Relaxed structures from a DFT study of cyclo[CCHCH(O)CHCH] adsorbed on W(110)

They can include metastable forms and reference structures, such as a clean host or a free molecule. Learned potentials proposed many of the starting structures, and made any amorphous part.

A slab (C5H4OW64), relaxed in rev-vdW-DF2 with the first 32 atoms held:
74
Lattice="10.9878 0 0 -3.6626 10.3594 0 0 0 22.5" pbc="T T F"
W 0 0 6
W 2.747 0 6
W 5.494 0 6
W 8.241 0 6
W -0.916 2.59 6
W 1.831 2.59 6
W 4.578 2.59 6
W 7.325 2.59 6
W -1.831 5.18 6
W 0.916 5.18 6
W 3.663 5.18 6
W 6.41 5.18 6
W -2.747 7.769 6
W 0 7.769 6
W 2.747 7.769 6
W 5.494 7.769 6
W 0.916 1.295 8.243
W 3.663 1.295 8.243
W 6.41 1.295 8.243
W 9.156 1.295 8.243
W 0 3.885 8.243
W 2.747 3.885 8.243
W 5.494 3.885 8.243
W 8.241 3.885 8.243
W -0.916 6.475 8.243
W 1.831 6.475 8.243
W 4.578 6.475 8.243
W 7.325 6.475 8.243
W -1.831 9.064 8.243
W 0.916 9.064 8.243
W 3.663 9.064 8.243
W 6.41 9.064 8.243
W 2.74 0.008 10.494
W 10.971 0.011 10.495
W -0.915 2.599 10.487
W 1.824 2.599 10.501
W 4.596 2.576 10.519
W 7.317 2.567 10.508
W -1.802 5.199 10.457
W 0.944 5.186 10.468
W 3.679 5.168 10.489
W 6.407 5.172 10.486
W -2.748 7.775 10.479
W 0.005 7.775 10.493
W 2.753 7.762 10.493
W 5.496 7.76 10.482
W 1.825 10.348 10.487
W 4.553 10.345 10.468
W 3.624 1.259 12.647
W 8.257 3.991 12.612
W 1.839 6.449 12.647
W -0.904 6.499 12.622
W 3.662 9.042 12.628
W 6.407 9.032 12.646
W 0.906 1.251 12.676
W 9.131 1.252 12.744
W -0.01 3.886 12.743
W 2.753 3.86 12.656
W 5.474 3.878 12.743
W 4.599 6.433 12.659
W 7.319 6.501 12.652
W -1.836 9.06 12.662
W 0.927 9.065 12.652
W 6.427 1.259 12.781
O 6.148 2.637 14.336
C 9.622 3.23 14.283
C 9.635 1.795 14.753
C 8.316 3.814 14.759
C 8.211 1.416 14.884
C 7.397 2.679 15.164
H 7.951 0.51 15.437
H 10.429 1.419 15.404
H 8.35 4.71 15.386
H 7.028 2.739 16.201

A slab (C5H4OW64), relaxed in rev-vdW-DF2 with the first 32 atoms held:
74
Lattice="10.9878 0 0 -3.6626 10.3594 0 0 0 22.5" pbc="T T F"
W 0 0 6
W 2.747 0 6
W 5.494 0 6
W 8.241 0 6
W -0.916 2.59 6
W 1.831 2.59 6
W 4.578 2.59 6
W 7.325 2.59 6
W -1.831 5.18 6
W 0.916 5.18 6
W 3.663 5.18 6
W 6.41 5.18 6
W -2.747 7.769 6
W 0 7.769 6
W 2.747 7.769 6
W 5.494 7.769 6
W 0.916 1.295 8.243
W 3.663 1.295 8.243
W 6.41 1.295 8.243
W 9.156 1.295 8.243
W 0 3.885 8.243
W 2.747 3.885 8.243
W 5.494 3.885 8.243
W 8.241 3.885 8.243
W -0.916 6.475 8.243
W 1.831 6.475 8.243
W 4.578 6.475 8.243
W 7.325 6.475 8.243
W -1.831 9.064 8.243
W 0.916 9.064 8.243
W 3.663 9.064 8.243
W 6.41 9.064 8.243
W 5.481 0.013 10.494
W 8.232 0.008 10.488
W -0.91 2.581 10.497
W 1.826 2.568 10.48
W 4.573 2.612 10.52
W 7.302 2.611 10.504
W -1.819 5.169 10.488
W 0.931 5.167 10.498
W 3.707 5.181 10.485
W 6.431 5.192 10.468
W -2.742 7.766 10.489
W 0.003 7.765 10.48
W 2.742 7.777 10.479
W 5.488 7.772 10.494
W -0.934 10.349 10.474
W 7.295 10.337 10.458
W 1.833 6.53 12.642
W 4.593 6.489 12.621
W 7.332 6.468 12.635
W -1.828 9.044 12.633
W 6.4 9.07 12.646
W 0.905 1.228 12.684
W 3.693 1.278 12.731
W 6.421 1.276 12.656
W 9.157 1.299 12.652
W -0.01 3.929 12.703
W 2.716 3.948 12.698
W 8.241 3.893 12.654
W -0.901 6.461 12.659
W 0.91 9.076 12.652
W 3.661 9.076 12.653
W 5.52 3.889 12.914
C 2.107 1.979 14.258
C 1.618 3.372 14.502
O 5.154 3.617 14.757
C 3.431 1.807 14.88
H 0.574 3.554 14.878
C 2.778 4.131 14.954
C 3.904 3.182 15.37
H 3.616 0.939 15.522
H 2.681 5.093 15.464
H 4.104 3.199 16.457

A slab (C5H4OW64), relaxed in rev-vdW-DF2 with the first 32 atoms held:
74
Lattice="10.9878 0 0 -3.6626 10.3594 0 0 0 22.5" pbc="T T F"
W 0 0 6
W 2.747 0 6
W 5.494 0 6
W 8.241 0 6
W -0.916 2.59 6
W 1.831 2.59 6
W 4.578 2.59 6
W 7.325 2.59 6
W -1.831 5.18 6
W 0.916 5.18 6
W 3.663 5.18 6
W 6.41 5.18 6
W -2.747 7.769 6
W 0 7.769 6
W 2.747 7.769 6
W 5.494 7.769 6
W 0.916 1.295 8.243
W 3.663 1.295 8.243
W 6.41 1.295 8.243
W 9.156 1.295 8.243
W 0 3.885 8.243
W 2.747 3.885 8.243
W 5.494 3.885 8.243
W 8.241 3.885 8.243
W -0.916 6.475 8.243
W 1.831 6.475 8.243
W 4.578 6.475 8.243
W 7.325 6.475 8.243
W -1.831 9.064 8.243
W 0.916 9.064 8.243
W 3.663 9.064 8.243
W 6.41 9.064 8.243
W 7.309 10.329 10.443
W 2.732 0.003 10.491
W 5.485 0.002 10.487
W 8.234 0 10.49
W -0.897 2.58 10.499
W 1.827 2.596 10.523
W 4.569 2.599 10.497
W 7.335 2.589 10.481
W -1.809 5.168 10.503
W 0.934 5.173 10.526
W 3.667 5.197 10.482
W 6.421 5.179 10.483
W 0.008 7.769 10.488
W 2.757 7.773 10.478
W 5.49 7.761 10.492
W 8.236 7.768 10.472
W 9.143 1.285 12.647
W 5.553 3.908 12.639
W 8.273 3.866 12.65
W 4.568 6.479 12.649
W -1.831 9.056 12.643
W 0.914 9.094 12.641
W 6.414 9.051 12.638
W 0.834 1.231 12.68
W 3.733 1.29 12.687
W 6.415 1.304 12.657
W -0.982 6.528 12.657
W 1.84 6.472 12.705
W 7.324 6.471 12.654
W 3.659 9.055 12.652
W 0.017 3.889 12.827
W 2.879 3.893 12.758
O 0.361 5.733 13.894
C 1.202 2.39 14.369
C 2.692 2.495 14.476
H 3.278 1.549 14.734
C 0.645 3.394 15.223
C 2.947 3.672 15.311
H -0.394 3.456 15.548
H 3.926 3.986 15.671
C 1.719 4.168 15.761
H 1.601 5.028 16.419
